Relaxed structures from a DFT study of these cases:
- the reaction C4H10O3P* + H2 → BuPO3H2 + H* at a full inhibitor layer of butylphosphonic acid (bound by BuPO3H2 + OH* → PC4H10O3* + H2O; 5.4 per nm²) on amorphous Al2O3 with 7.2 OH per nm²
- H2 adsorbed on a full inhibitor layer of butylphosphonic acid (bound by BuPO3H2 + OH* → PC4H10O3* + H2O; 5.4 per nm²) on amorphous Al2O3 with 7.2 OH per nm²

They can include metastable forms and reference structures, such as a clean host or a free molecule. Learned potentials proposed many of the starting structures, and made any amorphous part.

A slab (Al36C24H68O73P6), relaxed in r2SCAN+rVV10 with the first 52 atoms held:
207
Lattice="10.3634 0 0 -0.0736 10.699 0 0 0 35" pbc="T T F"
H 0.559 4.656 6
H 9.607 0.713 6.199
H 5.632 10.403 6.731
O 0.467 5.129 6.829
O 9.748 10.666 6.761
H 9.216 6.821 7.071
O 5.081 10.394 7.52
H 5.85 3.325 7.611
H 1.074 0.032 7.696
O 8.667 6.339 7.703
O 9.895 2.857 7.856
O 7.309 9.059 7.923
O 7.394 1.112 8.008
O 5.21 2.731 8.013
O 2.407 3.369 8.13
Al 9.449 4.684 8.081
Al 1.776 5.05 8.104
O 2.843 6.349 8.106
Al 8.641 10.293 8.097
O 1.708 0.529 8.281
Al 1.059 2.227 8.485
Al 5.694 1.061 8.626
O 7.882 4.029 8.639
O 9.609 8.793 8.656
Al 8.473 2.212 8.85
Al 5.698 9.097 8.78
Al 8.071 7.672 8.858
O 3.776 9.044 9.201
Al 3.864 3.176 9.336
O 0.419 4.942 9.326
O 9.387 0.712 9.424
Al 3.141 7.388 9.432
O 4.031 1.361 9.509
O 6.329 7.542 9.528
Al 2.936 10.63 9.5
O 5.972 10.427 9.972
Al 6.879 4.149 10.114
O 0.801 2.328 10.245
O 5.134 4.168 10.174
Al 10.305 8.272 10.16
O 1.593 7.613 10.329
O 9.011 7.104 10.36
O 7.605 2.534 10.503
O 2.728 4.054 10.619
Al 0.226 0.58 10.739
O 4.096 6.629 10.674
Al 0.954 4.024 10.781
O 1.936 10.629 10.955
O 7.274 5.504 11.122
Al 5.875 6.843 11.183
O 9.971 9.604 11.252
Al 4.009 4.947 11.604
Al 8.9 5.94 11.7
Al 5.876 10.214 11.69
O 10.035 4.528 11.93
Al 8.232 1.942 12.051
Al 1.991 7.285 12.101
O 6.257 8.475 12.15
O 9.886 1.355 12.256
O 4.414 0.157 12.352
O 7.178 0.538 12.504
O 4.607 3.437 12.636
O 2.461 5.627 12.589
O 5.239 5.892 12.647
Al 2.544 10.348 12.645
O 0.304 7.471 12.682
Al 10.08 9.162 12.91
Al 4.161 1.801 13.117
O 2.781 8.557 13.095
O 7.746 3.227 13.211
O 2.479 1.453 13.31
O 8.594 6 13.447
O 0.895 10.279 13.464
Al 6.058 3.533 13.736
Al 0.735 1.332 13.79
Al 9.452 4.379 13.828
Al 6.994 8.467 13.789
O 8.716 8.65 13.855
Al 6.89 0.745 14.265
O 5.536 1.863 14.288
Al 2.112 5.358 14.304
Al 4.988 6.105 14.343
O 10.303 2.811 14.354
Al 9.767 7.03 14.423
O 0.415 5.495 14.576
O 6.219 9.836 14.642
O 6.162 7.314 14.813
O 3.342 6.606 14.865
O 5.717 4.652 15.036
O 8.324 1.008 15.13
O 2.805 3.963 15.111
O 0.82 8.125 15.143
Al 2.614 8.267 15.051
O 3.488 9.946 15.277
O 8.565 4.139 15.534
Al 9.073 2.472 15.618
H 2.834 10.609 15.591
O 1.098 0.75 15.682
H 6.571 6.921 15.681
H 0.498 8.367 16.023
Al 5.145 9.842 16.023
O 8.948 7.235 16.059
H 8.885 10.414 16.192
H 8.915 4.602 16.367
P 3.027 3.8 16.633
O 6.889 6.125 16.834
O 3.116 2.263 16.872
O 6.606 2.757 16.866
H 0.757 4.206 16.86
Al 6.067 4.498 16.897
O 9.542 10.193 16.906
O 5.879 0.418 16.958
P 0.282 0.703 16.96
O 2.638 8.153 16.968
O 9.864 2.019 17.142
O 5.079 8.528 17.145
O 4.293 4.441 17.154
P 8.35 6.526 17.28
H 1.695 5.577 17.397
C 1.615 4.486 17.469
H 3.798 2.1 17.639
O 9.123 5.321 17.719
P 6.13 1.654 17.833
P 3.825 8.055 17.949
H 7.921 8.674 18.249
H 2.148 0.922 18.327
H 1.418 9.994 18.305
C 1.228 0.348 18.41
O 4.053 6.695 18.529
H 8.191 0.731 18.568
O 4.849 1.968 18.6
C 8.141 7.678 18.642
O 6.471 4.465 18.72
C 1.38 4.053 18.924
C 7.396 1.301 19.049
H 3.709 10.216 18.97
H 1.782 3.048 19.089
H 0.297 3.984 19.056
H 7.241 7.335 19.163
H 10.147 8.284 19.194
H 7.827 2.275 19.304
C 3.549 9.193 19.32
H 4.786 6.372 19.563
C 9.324 7.69 19.61
H 2.486 9.098 19.553
C 0.534 0.641 19.745
H 10.339 1.579 19.668
H 1.604 6.016 19.748
H 9.713 6.672 19.715
H 4.971 2.885 19.892
H 3.037 5.032 19.884
C 1.952 5 19.968
H 10.09 10.557 19.957
H 6.752 10.204 20.096
P 6.102 4.683 20.159
C 6.847 0.582 20.287
O 5.411 6.029 20.413
H 5.31 8.485 20.409
H 5.81 0.877 20.457
H 2.276 1.522 20.637
C 4.332 8.928 20.616
O 5.185 3.505 20.656
C 1.53 0.762 20.899
H 8.148 3.784 20.912
H 8.165 5.531 20.889
H 8.55 9.245 20.878
C 8.927 8.224 20.98
H 2.014 10.529 21.015
H 3.322 7.097 21.149
H 4.531 9.89 21.096
C 7.563 4.667 21.187
H 8.678 0.602 21.429
C 1.561 4.608 21.383
H 8.08 7.637 21.357
H 0.474 4.534 21.488
C 7.629 0.869 21.562
C 3.574 8.054 21.609
H 7.611 1.947 21.749
H 1.99 3.64 21.654
H 0.52 8.842 21.656
H 2.624 8.542 21.849
C 10.07 8.191 21.98
H 0.269 2.025 22.134
H 1.921 5.337 22.113
H 0.119 7.182 22.072
C 0.873 1.12 22.225
H 0.222 0.317 22.575
H 6.966 9.763 22.618
C 7.27 4.684 22.686
H 5.324 7.366 22.666
C 7.054 0.145 22.771
H 6.623 3.838 22.941
H 6.704 5.588 22.936
C 4.361 7.828 22.89
H 6.025 0.464 22.958
H 1.625 1.298 22.997
H 9.753 8.521 22.972
H 9.1 3.721 23.269
H 9.187 5.471 23.258
H 4.551 8.773 23.407
C 8.54 4.628 23.525
H 3.827 7.17 23.579
H 7.635 0.351 23.672
C 8.25 4.651 25.019
H 7.627 3.802 25.309
H 7.716 5.562 25.298
H 9.168 4.608 25.606

A slab (Al36C20H59O70P5), relaxed in r2SCAN+rVV10 with the first 52 atoms held:
190
Lattice="10.3634 0 0 -0.0736 10.699 0 0 0 35" pbc="T T F"
H 0.559 4.656 6
H 9.607 0.713 6.199
H 5.632 10.403 6.731
O 0.467 5.129 6.829
O 9.748 10.666 6.761
H 9.216 6.821 7.071
O 5.081 10.394 7.52
H 5.85 3.325 7.611
H 1.074 0.032 7.696
O 8.667 6.339 7.703
O 9.895 2.857 7.856
O 7.309 9.059 7.923
O 7.394 1.112 8.008
O 5.21 2.731 8.013
O 2.407 3.369 8.13
Al 9.449 4.684 8.081
Al 1.776 5.05 8.104
O 2.843 6.349 8.106
Al 8.641 10.293 8.097
O 1.708 0.529 8.281
Al 1.059 2.227 8.485
Al 5.694 1.061 8.626
O 7.882 4.029 8.639
O 9.609 8.793 8.656
Al 8.473 2.212 8.85
Al 5.698 9.097 8.78
Al 8.071 7.672 8.858
O 3.776 9.044 9.201
Al 3.864 3.176 9.336
O 0.419 4.942 9.326
O 9.387 0.712 9.424
Al 3.141 7.388 9.432
O 4.031 1.361 9.509
O 6.329 7.542 9.528
Al 2.936 10.63 9.5
O 5.972 10.427 9.972
Al 6.879 4.149 10.114
O 0.801 2.328 10.245
O 5.134 4.168 10.174
Al 10.305 8.272 10.16
O 1.593 7.613 10.329
O 9.011 7.104 10.36
O 7.605 2.534 10.503
O 2.728 4.054 10.619
Al 0.226 0.58 10.739
O 4.096 6.629 10.674
Al 0.954 4.024 10.781
O 1.936 10.629 10.955
O 7.274 5.504 11.122
Al 5.875 6.843 11.183
O 9.971 9.604 11.252
Al 4.009 4.947 11.604
Al 8.903 5.943 11.708
Al 5.891 10.216 11.692
O 10.014 4.514 11.925
Al 8.238 1.942 12.048
Al 1.957 7.233 12.068
O 6.239 8.484 12.182
O 4.421 0.137 12.338
O 9.897 1.376 12.25
O 7.213 0.515 12.531
O 2.417 5.597 12.544
O 4.617 3.445 12.623
O 0.254 7.444 12.631
Al 2.546 10.332 12.641
O 5.25 5.883 12.663
Al 10.083 9.175 12.918
O 2.749 8.513 13.013
Al 4.173 1.796 13.064
O 2.485 1.476 13.213
O 7.754 3.229 13.218
O 8.576 5.97 13.473
O 0.886 10.314 13.488
Al 0.77 1.391 13.748
Al 6.053 3.521 13.719
Al 9.403 4.352 13.841
Al 6.973 8.512 13.822
O 8.698 8.653 13.828
O 5.558 1.845 14.212
Al 6.934 0.756 14.302
Al 2.12 5.193 14.277
Al 9.821 7.001 14.345
O 10.256 2.815 14.365
Al 5.007 6.061 14.37
O 0.407 5.45 14.573
O 6.219 9.871 14.749
H 2.742 3.823 14.759
O 3.343 6.497 14.794
O 6.156 7.317 14.838
Al 2.624 8.163 14.915
O 0.839 8.137 15.002
O 5.795 4.639 15.079
O 3.386 9.874 15.094
O 8.356 0.976 15.223
H 2.717 10.525 15.429
O 1.39 0.974 15.647
Al 9.11 2.457 15.68
O 8.463 4.068 15.732
H 6.587 7.021 15.697
H 0.542 8.435 15.873
O 9.116 7.335 16.01
Al 4.958 9.888 15.979
H 9.258 10.446 16.253
O 6.411 2.601 16.643
Al 6.884 4.352 16.569
O 2.672 8.035 16.786
O 4.944 0.639 16.875
O 7.148 6.174 16.887
O 9.983 10.273 16.908
P 0.615 0.878 16.952
O 10.042 2.083 17.141
H 9.526 4.825 17.109
P 8.555 6.692 17.248
O 5.057 8.611 17.152
P 5.679 1.735 17.672
O 9.491 5.545 17.778
P 3.842 7.814 17.76
H 7.516 0.293 18.003
H 2.701 0.722 18.019
O 4.26 6.391 18.007
H 8.104 8.782 18.18
C 1.668 0.717 18.376
O 7.007 4.2 18.421
H 0.217 8.404 18.45
O 4.641 2.43 18.521
C 8.506 7.851 18.593
C 6.931 0.923 18.681
H 1.391 10.437 18.811
H 7.619 1.707 19.016
H 1.789 2.779 18.986
H 5.271 6.278 18.985
H 3.52 9.693 19.139
C 9.88 8.088 19.227
H 7.775 7.476 19.31
H 2.228 8.521 19.29
C 3.315 8.631 19.285
C 1.485 1.823 19.421
H 5.023 3.136 19.517
H 10.265 7.144 19.625
H 0.428 1.919 19.688
O 6.038 6.157 19.72
H 5.27 0.122 19.833
P 6.541 4.692 19.784
H 6.601 9.789 19.823
C 6.363 0.138 19.878
H 9.408 10.061 19.952
O 5.441 3.773 20.341
C 9.827 9.126 20.345
H 3.351 1.369 20.375
H 8.704 5.322 20.394
H 3.362 6.074 20.373
H 4.948 8.041 20.595
C 3.862 8.156 20.631
C 2.313 1.549 20.672
H 0.488 9.355 20.661
H 8.348 3.683 20.897
C 7.949 4.704 20.89
C 3.224 6.86 21.121
H 1.954 0.63 21.151
C 6.777 0.736 21.219
H 6.529 1.801 21.216
H 2.674 3.612 21.194
H 2.141 7.013 21.213
H 7.867 0.666 21.32
H 7.988 8.461 21.309
H 3.666 8.944 21.368
C 9.033 8.658 21.558
C 2.264 2.711 21.653
H 1.237 2.924 21.963
H 9.456 7.733 21.959
C 7.685 5.194 22.317
H 7.163 6.156 22.282
C 6.094 0.068 22.404
H 5.012 0.209 22.351
H 4.872 6.224 22.355
H 9.043 9.403 22.355
H 6.211 9.691 22.426
C 3.802 6.413 22.455
H 2.849 2.502 22.55
H 5.942 3.991 22.724
H 8.652 5.394 22.793
H 3.336 5.492 22.811
H 7.453 3.266 23.232
C 6.905 4.215 23.189
H 3.666 7.18 23.223
H 6.438 0.489 23.35
C 6.692 4.755 24.596
H 6.119 5.685 24.571
H 7.645 4.967 25.087
H 6.146 4.046 25.218

A slab (Al36C24H68O73P6), relaxed in r2SCAN+rVV10 with the first 52 atoms held:
207
Lattice="10.3634 0 0 -0.0736 10.699 0 0 0 35" pbc="T T F"
H 0.559 4.656 6
H 9.607 0.713 6.199
H 5.632 10.403 6.731
O 0.467 5.129 6.829
O 9.748 10.666 6.761
H 9.216 6.821 7.071
O 5.081 10.394 7.52
H 5.85 3.325 7.611
H 1.074 0.032 7.696
O 8.667 6.339 7.703
O 9.895 2.857 7.856
O 7.309 9.059 7.923
O 7.394 1.112 8.008
O 5.21 2.731 8.013
O 2.407 3.369 8.13
Al 9.449 4.684 8.081
Al 1.776 5.05 8.104
O 2.843 6.349 8.106
Al 8.641 10.293 8.097
O 1.708 0.529 8.281
Al 1.059 2.227 8.485
Al 5.694 1.061 8.626
O 7.882 4.029 8.639
O 9.609 8.793 8.656
Al 8.473 2.212 8.85
Al 5.698 9.097 8.78
Al 8.071 7.672 8.858
O 3.776 9.044 9.201
Al 3.864 3.176 9.336
O 0.419 4.942 9.326
O 9.387 0.712 9.424
Al 3.141 7.388 9.432
O 4.031 1.361 9.509
O 6.329 7.542 9.528
Al 2.936 10.63 9.5
O 5.972 10.427 9.972
Al 6.879 4.149 10.114
O 0.801 2.328 10.245
O 5.134 4.168 10.174
Al 10.305 8.272 10.16
O 1.593 7.613 10.329
O 9.011 7.104 10.36
O 7.605 2.534 10.503
O 2.728 4.054 10.619
Al 0.226 0.58 10.739
O 4.096 6.629 10.674
Al 0.954 4.024 10.781
O 1.936 10.629 10.955
O 7.274 5.504 11.122
Al 5.875 6.843 11.183
O 9.971 9.604 11.252
Al 4.009 4.947 11.604
Al 8.901 5.942 11.7
Al 5.878 10.211 11.691
O 10.038 4.532 11.931
Al 8.235 1.936 12.05
Al 1.991 7.285 12.099
O 6.257 8.47 12.15
O 9.89 1.355 12.255
O 4.416 0.153 12.351
O 7.181 0.533 12.506
O 4.611 3.43 12.632
O 2.461 5.631 12.593
O 5.235 5.894 12.648
Al 2.544 10.351 12.644
O 0.302 7.468 12.676
Al 10.083 9.162 12.91
Al 4.167 1.796 13.12
O 2.778 8.559 13.095
O 7.758 3.227 13.207
O 2.483 1.452 13.313
O 8.589 6.001 13.447
O 0.897 10.281 13.466
Al 6.068 3.524 13.718
Al 0.737 1.335 13.793
Al 9.45 4.38 13.826
Al 6.998 8.451 13.786
O 8.717 8.646 13.849
Al 6.896 0.729 14.271
O 5.548 1.857 14.283
Al 2.102 5.374 14.309
Al 4.988 6.095 14.347
O 10.302 2.816 14.35
Al 9.761 7.033 14.422
O 0.406 5.5 14.586
O 6.23 9.817 14.645
O 6.16 7.308 14.823
O 3.341 6.613 14.875
O 5.747 4.644 15.015
Al 2.607 8.279 15.038
O 8.338 1.001 15.123
O 2.787 3.969 15.099
O 0.811 8.13 15.126
O 3.524 9.935 15.278
O 8.563 4.144 15.542
Al 9.07 2.473 15.61
H 2.887 10.607 15.606
O 1.095 0.762 15.684
H 6.577 6.899 15.682
H 0.504 8.362 16.014
Al 5.174 9.781 16.041
O 8.941 7.249 16.057
H 8.911 10.399 16.231
H 8.947 4.604 16.36
P 3.07 3.781 16.602
O 3.178 2.238 16.793
O 6.902 6.105 16.831
O 6.637 2.713 16.854
Al 6.118 4.464 16.872
O 5.959 0.346 16.968
P 0.294 0.734 16.97
O 2.576 8.204 16.958
O 9.568 10.209 16.95
O 9.862 2.043 17.139
O 4.348 4.424 17.096
O 5.03 8.466 17.167
H 0.8 4.091 17.307
P 8.356 6.53 17.28
H 1.783 5.547 17.441
H 3.843 2.06 17.57
C 1.776 4.464 17.61
O 9.152 5.341 17.723
P 6.17 1.606 17.822
P 3.741 8.05 17.953
H 7.804 8.659 18.229
H 2.178 1 18.309
C 1.255 0.436 18.424
H 1.435 10.077 18.367
O 3.856 6.674 18.538
H 8.229 0.729 18.608
O 4.864 1.902 18.555
C 8.109 7.688 18.63
O 6.477 4.44 18.719
H 3.704 10.221 18.958
C 7.423 1.305 19.065
C 2.082 4.16 19.079
H 10.1 8.406 19.069
H 7.252 7.291 19.186
H 7.839 2.289 19.298
H 1.891 3.101 19.272
H 3.144 4.324 19.263
C 3.53 9.205 19.321
H 4.613 6.302 19.518
C 9.325 7.792 19.545
H 0.057 1.755 19.647
H 2.474 9.136 19.59
C 0.573 0.794 19.749
H 9.757 6.797 19.665
H 4.944 2.808 19.819
H 1.436 6.059 19.801
H 10.166 0.052 19.972
H 0.236 4.79 19.999
P 6.017 4.642 20.138
C 1.308 5.006 20.077
H 6.744 10.234 20.136
C 6.87 0.613 20.316
O 5.254 5.952 20.361
H 5.299 8.435 20.353
H 5.846 0.937 20.499
O 5.13 3.426 20.595
C 4.352 8.927 20.59
H 2.328 1.637 20.663
H 8.524 9.336 20.806
C 1.564 0.892 20.911
H 8.108 3.898 20.941
C 8.979 8.351 20.916
H 4.611 9.886 21.045
H 2.03 10.649 21.031
H 7.913 5.629 21.117
H 3.249 7.17 21.171
C 7.405 4.673 21.265
H 8.723 0.605 21.424
H 8.208 7.721 21.376
H 0.554 9.149 21.429
C 1.819 4.782 21.495
C 7.682 0.896 21.572
H 2.882 5.026 21.563
C 3.59 8.103 21.622
H 7.694 1.976 21.744
H 1.712 3.739 21.795
C 10.192 8.438 21.826
H 0.338 7.475 21.898
H 2.69 8.653 21.913
H 0.267 2.148 22.117
C 0.895 1.26 22.229
H 1.285 5.393 22.227
H 0.257 0.452 22.592
H 5.35 7.303 22.581
C 6.996 4.46 22.727
H 7.026 9.811 22.662
C 7.118 0.196 22.799
H 6.412 3.539 22.797
H 9.407 5.941 22.791
H 9.927 8.756 22.836
C 4.426 7.814 22.859
H 6.093 0.521 22.995
H 1.636 1.471 23.001
H 6.329 5.27 23.039
H 8.848 3.569 23.363
H 4.694 8.738 23.378
H 3.888 7.177 23.564
H 7.712 0.412 23.69
C 8.187 4.384 23.679
C 8.975 5.683 23.758
H 8.331 6.513 24.063
H 9.796 5.612 24.473
H 7.82 4.114 24.674

A slab (Al36C20H59O70P5), relaxed in r2SCAN+rVV10 with the first 52 atoms held:
190
Lattice="10.3634 0 0 -0.0736 10.699 0 0 0 35" pbc="T T F"
H 0.559 4.656 6
H 9.607 0.713 6.199
H 5.632 10.403 6.731
O 0.467 5.129 6.829
O 9.748 10.666 6.761
H 9.216 6.821 7.071
O 5.081 10.394 7.52
H 5.85 3.325 7.611
H 1.074 0.032 7.696
O 8.667 6.339 7.703
O 9.895 2.857 7.856
O 7.309 9.059 7.923
O 7.394 1.112 8.008
O 5.21 2.731 8.013
O 2.407 3.369 8.13
Al 9.449 4.684 8.081
Al 1.776 5.05 8.104
O 2.843 6.349 8.106
Al 8.641 10.293 8.097
O 1.708 0.529 8.281
Al 1.059 2.227 8.485
Al 5.694 1.061 8.626
O 7.882 4.029 8.639
O 9.609 8.793 8.656
Al 8.473 2.212 8.85
Al 5.698 9.097 8.78
Al 8.071 7.672 8.858
O 3.776 9.044 9.201
Al 3.864 3.176 9.336
O 0.419 4.942 9.326
O 9.387 0.712 9.424
Al 3.141 7.388 9.432
O 4.031 1.361 9.509
O 6.329 7.542 9.528
Al 2.936 10.63 9.5
O 5.972 10.427 9.972
Al 6.879 4.149 10.114
O 0.801 2.328 10.245
O 5.134 4.168 10.174
Al 10.305 8.272 10.16
O 1.593 7.613 10.329
O 9.011 7.104 10.36
O 7.605 2.534 10.503
O 2.728 4.054 10.619
Al 0.226 0.58 10.739
O 4.096 6.629 10.674
Al 0.954 4.024 10.781
O 1.936 10.629 10.955
O 7.274 5.504 11.122
Al 5.875 6.843 11.183
O 9.971 9.604 11.252
Al 4.009 4.947 11.604
Al 8.901 5.951 11.708
Al 5.866 10.206 11.688
O 10.024 4.518 11.928
Al 8.223 1.937 12.063
Al 1.967 7.25 12.077
O 6.235 8.459 12.14
O 9.887 1.38 12.248
O 4.397 0.139 12.343
O 7.173 0.527 12.497
O 4.611 3.428 12.635
O 2.44 5.615 12.559
O 0.267 7.45 12.632
Al 2.52 10.354 12.641
O 5.253 5.865 12.669
Al 10.079 9.174 12.914
O 2.754 8.538 13.037
Al 4.151 1.786 13.089
O 2.458 1.48 13.245
O 7.742 3.216 13.271
O 8.595 5.961 13.474
O 0.874 10.314 13.491
Al 6.035 3.491 13.734
Al 0.718 1.385 13.792
Al 9.49 4.366 13.801
Al 6.979 8.441 13.77
O 8.694 8.621 13.791
Al 6.908 0.69 14.275
O 5.54 1.822 14.252
Al 2.147 5.225 14.294
O 10.18 2.807 14.398
Al 5.02 6.054 14.378
Al 9.813 7.021 14.366
O 0.434 5.471 14.562
O 6.177 9.793 14.61
H 2.774 3.856 14.777
O 3.367 6.529 14.82
O 6.18 7.285 14.829
Al 2.624 8.193 14.916
O 0.846 8.147 15.006
O 8.401 0.875 15.075
O 5.793 4.607 15.109
O 3.43 9.892 15.192
H 2.752 10.541 15.502
O 1.325 0.988 15.651
Al 8.906 2.416 15.667
O 8.573 4.212 15.745
H 6.652 6.963 15.703
H 0.567 8.341 15.913
O 9.114 7.424 16.025
Al 5.063 9.808 15.958
H 9.388 10.246 16.439
H 9.18 4.673 16.475
O 6.948 2.588 16.578
Al 6.89 4.455 16.583
O 5.691 0.475 16.796
O 7.136 6.252 16.817
O 2.587 8.037 16.81
P 0.579 0.974 16.976
O 9.901 2.088 17.101
O 10.098 10.279 17.116
O 4.993 8.557 17.162
P 8.586 6.708 17.264
P 6.061 1.742 17.574
O 9.415 5.523 17.676
P 3.745 7.858 17.778
H 2.55 1.686 18.008
O 4.092 6.387 18.032
O 4.83 2.442 18.052
H 8.028 8.822 18.16
C 1.696 1.088 18.349
O 6.819 4.303 18.37
H 7.939 0.619 18.49
H 2.071 0.084 18.555
C 8.366 7.876 18.598
H 4.846 6.265 18.821
H 0.077 8.427 18.831
C 7.123 1.208 18.919
H 7.535 7.497 19.203
H 3.682 9.714 19.216
H 7.585 2.109 19.326
H 0.667 2.7 19.338
C 3.283 8.699 19.309
H 2.193 8.774 19.251
H 5.006 3.129 19.405
C 9.611 8.085 19.457
C 1.073 1.718 19.6
P 6.348 4.734 19.755
O 5.766 6.125 19.788
H 6.351 10.059 19.812
H 0.226 1.114 19.945
H 9.922 7.128 19.888
C 6.362 0.436 20.01
H 5.297 0.694 19.977
H 9.036 10.042 20.079
O 5.305 3.659 20.23
H 3.141 6.047 20.277
H 2.93 2.478 20.364
H 8.486 5.351 20.46
C 9.335 9.103 20.555
C 2.092 1.873 20.722
H 4.743 7.936 20.723
C 3.667 8.106 20.667
H 8.192 3.653 20.775
C 7.749 4.651 20.864
H 1.018 9.717 20.938
H 2.508 0.891 20.982
C 2.927 6.819 21.017
H 1.848 7.003 20.968
H 8.465 8.771 21.136
C 6.87 0.743 21.415
H 3.43 8.863 21.425
H 7.952 0.579 21.464
C 0.146 9.355 21.488
H 6.705 1.807 21.612
H 1.092 3.514 21.717
C 1.482 2.521 21.957
H 10.133 5.718 21.975
H 0.443 8.443 22.011
H 10.264 10.106 22.242
H 0.653 1.924 22.346
C 7.403 4.957 22.32
H 6.25 9.539 22.306
H 6.996 5.973 22.388
H 4.38 6.1 22.442
C 3.309 6.313 22.4
H 5.09 0.09 22.459
C 6.094 10.608 22.477
H 6.609 4.281 22.649
H 2.778 5.393 22.649
H 2.218 2.636 22.754
C 9.704 5.843 22.973
H 9.31 6.861 23.038
H 9.013 3.81 23.17
H 3.081 7.054 23.172
C 8.607 4.824 23.252
H 6.529 0.147 23.479
H 0.16 5.755 23.689
H 8.264 4.936 24.285

A molecule (C4H11O3P), relaxed in r2SCAN+rVV10:
19
C4H11O3P
C 1.496 0.392 2.352
C 0.395 0.567 1.316
C 0.92 0.407 -0.107
C -0.146 0.598 -1.189
P -1.374 -0.703 -1.266
O -2.237 -0.96 -0.106
O -2.193 -0.313 -2.587
O -0.481 -1.963 -1.695
H 1.938 -0.605 2.286
H 2.298 1.119 2.204
H 1.113 0.518 3.365
H -0.057 1.56 1.418
H -0.41 -0.151 1.492
H 1.716 1.139 -0.28
H 1.382 -0.578 -0.223
H -0.693 1.534 -1.041
H 0.306 0.648 -2.184
H -3.137 -0.435 -2.439
H -0.837 -2.774 -1.317
